Relaxed crystal structures

Li2BaZn2O4 (P4/m), relaxed in r2SCAN:
{"group": "P4/m", "cell": {"a": 8.073, "c": 3.339}, "sites": [["Ba", "1a", 0, 0, 0], ["Ba", "1d", 0.5, 0.5, 0.5], ["Zn", "4j", 0.1749, 0.3631, 0], ["Li", "4k", 0.326, 0.1384, 0.5], ["O", "4j", 0.4064, 0.2396, 0], ["O", "4k", 0.0936, 0.2615, 0.5]]}

Li2BaZn2O4 (C2/m), relaxed in r2SCAN:
{"group": "I2/m", "cell": {"a": 7.971, "b": 3.343, "c": 8.123, "beta": 88.67}, "sites": [["Ba", "2a", 0, 0, 0], ["Zn", "4i", 0.1593, 0, 0.3745], ["Li", "4i", 0.6491, 0, 0.1863], ["O", "4i", 0.4057, 0, 0.239], ["O", "4i", 0.2365, 0, 0.5934]]}

LiZnSbO4 (Imma), relaxed in r2SCAN:
{"group": "Imma", "cell": {"a": 5.882, "b": 6.208, "c": 8.408}, "sites": [["Sb", "4a", 0, 0, 0], ["Li", "4d", 0.25, 0.25, 0.75], ["Zn", "4e", 0, 0.25, 0.3503], ["O", "8h", 0, 0.9854, 0.2279], ["O", "8i", 0.2286, 0.25, 0.0016]]}

Li2ZnO2 (P21/m), relaxed in r2SCAN:
{"group": "P2_1/m", "cell": {"a": 6.78, "b": 3.339, "c": 4.664, "beta": 94.96}, "sites": [["Zn", "2e", 0.1313, 0.25, -0.1124], ["Li", "2e", 0.3968, 0.75, -0.0394], ["Li", "2e", 0.3525, 0.75, 0.4591], ["O", "2e", 0.1564, 0.75, 0.1407], ["O", "2e", 0.6113, 0.75, 0.2642]]}

Li2ZnO2 (Pm), relaxed in r2SCAN:
{"group": "Pm", "cell": {"a": 7.301, "b": 3.238, "c": 5.219, "beta": 110.75}, "sites": [["Zn", "1a", 0.125, 0, 0.98], ["Zn", "1a", 0.614, 0, -0.0627], ["Li", "1b", 0.4049, 0.5, 0.0926], ["Li", "1b", 0.8924, 0.5, 0.0502], ["Li", "1b", 0.2643, 0.5, 0.5715], ["Li", "1a", 0.7533, 0, 0.4538], ["O", "1b", 0.1825, 0.5, 0.1978], ["O", "1b", 0.681, 0.5, 0.2017], ["O", "1a", 0.8369, 0, 0.8266], ["O", "1a", 0.3305, 0, 0.8066]]}

Li2RaZn2O4 (C2/m), relaxed in r2SCAN:
{"group": "I2/m", "cell": {"a": 8.012, "b": 3.41, "c": 8.158, "beta": 88.54}, "sites": [["Ra", "2a", 0, 0, 0], ["Zn", "4i", 0.1579, 0, 0.3752], ["Li", "4i", 0.6469, 0, 0.1847], ["O", "4i", 0.4021, 0, 0.235], ["O", "4i", 0.2295, 0, 0.5958]]}

Li2RaZn2O4 (C2/m), relaxed in PBEsol:
{"group": "I2/m", "cell": {"a": 7.993, "b": 3.388, "c": 8.131, "beta": 88.84}, "sites": [["Ra", "2a", 0, 0, 0], ["Zn", "4i", 0.159, 0, 0.3752], ["Li", "4i", 0.647, 0, 0.1844], ["O", "4i", 0.403, 0, 0.2365], ["O", "4i", 0.232, 0, 0.5956]]}
